Relaxed structures from a DFT study of an interstitial N2 molecule in amorphous In-Ga oxide (In:Ga = 3:1)

They can include metastable forms and reference structures, such as a clean host or a free molecule. Learned potentials proposed many of the starting structures, and made any amorphous part.

A periodic cell (Ga18In54N2O108), relaxed in r2SCAN:
182
Lattice="13.2593 0 0 0 13.2593 0 0 0 13.2593" pbc="T T T"
In 4.907 10.438 0.041
O 1.59 7.71 0.139
O 9.777 12.428 0.126
In 4.39 1.304 0.314
O 2.15 2.331 0.296
Ga 5.346 4.569 0.395
O 0.278 0.001 0.541
In 3.492 7.083 0.535
In 8.486 10.619 0.472
O 0.261 4.729 0.788
O 11.477 6.826 0.835
Ga 1.979 4.037 0.934
O 5.387 6.319 0.885
In 11.596 11.425 0.858
O 7.214 4.168 0.954
Ga 1.572 11.928 1.043
O 10.304 9.721 1.102
O 10.165 4.521 1.228
O 3.179 13.112 1.22
O 8.771 6.761 1.259
In 6.863 7.636 1.314
O 4.812 3.098 1.433
O 6.013 0.54 1.513
O 0.179 10.625 1.457
O 11.727 2.036 1.56
O 8.66 1.105 1.939
In 6.939 2.348 2.122
Ga 8.469 5.048 2.127
O 4.653 10.566 2.053
In 12.078 5.176 2.315
In 10.403 8.026 2.304
O 7.837 11.245 2.334
In 12.951 0.623 2.484
O 2.59 4.619 2.572
O 3.257 7.434 2.606
In 10.181 2.448 2.844
In 5.901 12.071 2.784
O 11.268 12.487 2.778
Ga 2.89 0.238 2.989
O 1.342 12.437 2.96
O 6.256 8.461 3.053
O 0.261 6.472 3.205
In 9.001 12.709 3.182
O 8.464 3.543 3.254
Ga 2.053 6.229 3.337
In 4.047 3.331 3.522
In 4.191 9.052 3.527
O 2.521 1.905 3.566
O 10.764 6.355 3.609
In 0.188 10.429 3.556
O 11.635 3.731 3.737
O 11.725 9.054 3.681
O 7.684 5.936 3.76
O 6.07 2.48 3.978
O 4.33 12.978 3.998
O 8.873 8.3 4.25
O 2.017 9.557 4.186
O 9.955 1.038 4.431
O 5.057 4.955 4.358
O 7.061 12.816 4.4
O 12.693 1.103 4.48
Ga 7.026 7.641 4.528
In 6.953 4.202 4.936
In 12.443 7.004 4.918
In 10.217 9.745 4.924
Ga 11.383 12.954 4.878
Ga 12.61 2.918 5.036
O 9.646 11.733 4.994
O 2.419 6.182 5.145
O 4.689 10.357 5.076
O 12.617 11.537 5.132
In 9.355 6.204 5.235
O 1.111 3.286 5.307
O 5.205 7.713 5.287
Ga 4.244 6.158 5.448
In 5.817 1.013 5.473
Ga 2.314 1.938 5.639
In 3.448 11.904 5.612
O 4.134 2.339 5.702
O 2.029 0.167 5.921
Ga 1.687 9.078 5.939
O 8.816 4.15 5.982
O 13.198 8.58 6.014
In 9.428 2.101 6.099
O 12.944 5.358 6.166
In 7.791 11.929 6.182
O 7.546 6.797 6.298
O 11.436 2.909 6.472
O 10.848 6.962 6.454
O 7.648 0.776 6.686
In 1.591 4.799 6.743
O 1.934 10.844 6.722
O 11.435 0.002 6.791
In 5.162 9.326 6.83
O 7.228 9.992 6.778
In 0.411 12.466 6.799
O 5.063 12.727 6.752
O 6.423 3.321 6.867
O 3.038 8.45 7.044
O 10.341 9.81 6.95
O 4.009 5.349 7.1
O 2.37 2.865 7.535
In 4.482 3.358 7.608
In 11.479 4.994 7.565
In 11.827 8.519 7.796
Ga 7.114 6.935 8.09
In 10.909 11.619 8.063
In 11.786 1.65 8.223
O 9.542 1.95 8.159
In 7.948 3.752 8.244
O 8.773 11.901 8.189
O 12.958 11.236 8.338
O 5.493 7.855 8.355
In 8.597 9.711 8.413
O 0.383 0.687 8.504
In 3.448 6.9 8.466
O 4.394 10.514 8.507
Ga 4.66 12.37 8.49
O 9.644 4.877 8.566
O 1.668 5.791 8.575
O 0.462 8.674 8.642
In 2.125 9.968 8.666
In 8.068 0.63 8.874
O 12.443 3.589 8.869
O 6.829 5.378 9.052
O 11.726 6.659 9.103
O 8.498 7.696 9.134
O 3.061 12.929 9.14
In 2.183 1.597 9.252
O 10.67 9.719 9.386
O 4.289 2.565 9.545
O 6.013 13.21 9.507
O 11.228 12.991 9.731
O 7.226 2.467 9.833
In 0.456 7.013 9.775
O 2.933 8.431 10
O 7.036 9.916 9.969
O 4.136 5.776 10.096
In 9.89 6.156 10.128
In 13.215 12.261 10.179
N 10.635 2.317 10.332
In 4.979 9.013 10.3
N 9.848 3.046 10.549
O 1.577 10.816 10.511
Ga 5.546 1.626 10.574
Ga 5.891 5.76 10.607
O 1.657 2.978 10.719
In 13.002 3.928 10.79
In 6.763 11.742 10.903
O 8.354 13.15 10.894
In 2.883 4.536 11.033
O 6.232 7.46 11.122
O 1.278 0.283 11.209
In 3.012 12.278 11.239
O 0.949 5.608 11.27
In 8.016 8.493 11.316
O 4.778 10.986 11.252
In 10.146 12.192 11.316
In 11.233 9.273 11.363
O 13.056 8.24 11.51
O 4.173 0.714 11.62
O 9.952 7.583 11.741
O 9.234 10.257 11.684
O 5.782 4.4 11.835
O 8.689 5.359 11.783
O 11.412 4.989 11.94
O 11.992 11.224 11.907
O 12.602 2.301 12.047
In 7.718 3.487 11.978
In 1.886 9.221 11.973
O 6.407 1.781 12.322
O 4.029 8.692 12.542
Ga 0.848 1.403 12.616
O 9.161 2.23 12.772
In 13.205 6.557 12.926
Ga 10.03 6.016 13.041
O 2.552 11.023 13.009
O 6.826 11.866 12.974
In 11.03 3.043 13.144
O 3.279 4.961 13.095
In 7.967 0.487 13.19
O 7.038 9.139 13.195

A periodic cell (Ga18In54N2O108), relaxed in HSE06:
182
Lattice="13.2593 0 0 0 13.2593 0 0 0 13.2593" pbc="T T T"
In 4.894 10.425 0.043
O 1.587 7.709 0.105
O 9.777 12.413 0.116
In 4.393 1.31 0.314
O 2.154 2.358 0.275
Ga 5.362 4.583 0.395
O 0.289 0.019 0.54
In 8.471 10.625 0.477
In 3.48 7.093 0.553
O 0.278 4.766 0.815
O 11.473 6.836 0.83
Ga 1.984 4.052 0.936
O 5.38 6.332 0.884
In 11.564 11.374 0.862
O 7.214 4.164 0.962
Ga 1.565 11.947 1.044
O 10.258 9.719 1.15
O 10.172 4.536 1.228
O 3.175 13.139 1.225
O 8.762 6.757 1.26
In 6.864 7.634 1.314
O 4.812 3.11 1.415
O 6 0.562 1.517
O 0.161 10.654 1.476
O 11.693 2.02 1.561
O 8.652 1.096 1.938
O 4.685 10.562 2.049
In 6.947 2.346 2.122
Ga 8.478 5.043 2.12
In 12.077 5.187 2.317
In 10.404 8.015 2.311
O 7.824 11.275 2.323
In 12.903 0.589 2.461
O 2.61 4.625 2.57
O 3.236 7.448 2.615
In 5.9 12.095 2.764
O 11.241 12.471 2.766
In 10.18 2.44 2.862
O 1.336 12.463 2.947
Ga 2.883 0.25 2.993
O 6.245 8.427 3.055
O 8.47 3.534 3.237
O 0.263 6.452 3.239
In 8.999 12.709 3.18
Ga 2.057 6.218 3.353
In 4.075 3.344 3.505
In 4.197 9.053 3.521
O 2.579 1.92 3.594
O 10.772 6.362 3.616
In 0.175 10.425 3.558
O 11.65 3.726 3.718
O 11.708 9.067 3.686
O 7.694 5.92 3.768
O 6.078 2.475 3.976
O 4.319 12.952 3.99
O 1.987 9.556 4.187
O 8.864 8.293 4.258
O 9.94 1.035 4.446
O 12.664 1.098 4.442
O 5.069 4.938 4.385
O 7.05 12.8 4.405
Ga 7.022 7.618 4.528
In 6.966 4.187 4.936
In 12.445 6.983 4.937
In 10.199 9.734 4.924
Ga 11.38 12.948 4.883
Ga 12.612 2.9 5.018
O 9.644 11.723 4.983
O 4.634 10.331 5.09
O 12.636 11.554 5.12
O 2.437 6.143 5.153
In 9.353 6.203 5.232
O 1.103 3.265 5.329
O 5.208 7.704 5.296
In 5.812 0.986 5.458
Ga 4.257 6.146 5.469
Ga 2.34 1.943 5.644
In 3.44 11.909 5.617
O 4.166 2.311 5.738
O 2.025 0.172 5.915
Ga 1.679 9.09 5.941
O 8.832 4.143 5.953
O 13.2 8.555 6.023
In 9.427 2.111 6.107
O 12.946 5.36 6.202
In 7.812 11.941 6.18
O 7.554 6.8 6.298
O 10.845 6.945 6.447
O 11.444 2.901 6.458
O 7.635 0.78 6.686
O 1.936 10.846 6.734
In 1.589 4.793 6.752
In 5.154 9.331 6.828
O 7.216 10.027 6.793
In 0.418 12.47 6.798
O 5.039 12.725 6.751
O 11.461 13.244 6.794
O 6.44 3.38 6.879
O 10.353 9.811 6.942
O 4.021 5.355 7.123
O 3.019 8.453 7.055
O 2.386 2.885 7.53
In 4.498 3.36 7.604
In 11.471 4.981 7.572
In 11.816 8.505 7.779
O 9.567 1.92 8.15
Ga 7.106 6.945 8.082
In 10.932 11.611 8.072
In 11.803 1.653 8.194
O 8.803 11.908 8.165
In 7.935 3.761 8.265
O 5.488 7.865 8.341
O 12.981 11.258 8.345
In 8.594 9.733 8.407
O 0.391 0.708 8.499
In 3.439 6.906 8.47
O 4.398 10.517 8.509
Ga 4.659 12.373 8.491
O 9.631 4.875 8.553
O 1.656 5.821 8.566
O 0.431 8.681 8.658
In 2.105 9.955 8.669
In 8.084 0.623 8.868
O 12.405 3.584 8.885
O 6.847 5.405 9.074
O 11.693 6.659 9.094
O 8.484 7.722 9.116
In 2.2 1.612 9.237
O 3.073 12.943 9.159
O 10.661 9.721 9.373
O 4.319 2.509 9.499
O 6.026 13.193 9.505
O 7.243 2.454 9.815
In 0.415 7.007 9.762
O 11.247 12.944 9.755
O 2.955 8.448 9.998
O 7.052 9.943 9.975
O 4.126 5.761 10.088
In 9.838 6.179 10.092
In 13.229 12.267 10.183
In 4.99 9.047 10.258
N 10.638 2.259 10.365
N 9.865 3.004 10.53
O 1.588 10.816 10.514
Ga 5.559 1.608 10.562
Ga 5.877 5.783 10.608
O 1.669 3.01 10.675
In 12.991 3.911 10.792
In 6.76 11.755 10.916
O 8.374 13.126 10.873
In 2.83 4.597 11.05
O 6.222 7.494 11.095
O 1.281 0.284 11.214
In 3.016 12.287 11.242
O 0.907 5.61 11.254
In 8.006 8.514 11.319
In 11.232 9.253 11.331
O 4.783 10.98 11.269
In 10.149 12.156 11.318
O 13.039 8.221 11.5
O 4.199 0.699 11.635
O 9.936 7.574 11.714
O 9.244 10.234 11.702
O 5.811 4.432 11.844
O 8.717 5.335 11.764
O 11.978 11.182 11.927
In 7.72 3.489 11.983
O 11.43 4.963 11.979
In 1.906 9.226 11.969
O 12.621 2.322 12.074
O 6.431 1.781 12.302
Ga 0.855 1.406 12.623
O 4.012 8.695 12.573
O 9.164 2.244 12.775
In 13.199 6.562 12.924
Ga 10.045 6.004 13.024
O 2.543 11.037 13.01
O 6.846 11.886 12.97
O 3.264 4.992 13.09
In 7.996 0.494 13.176
In 11.03 3.045 13.155
O 7.039 9.137 13.204
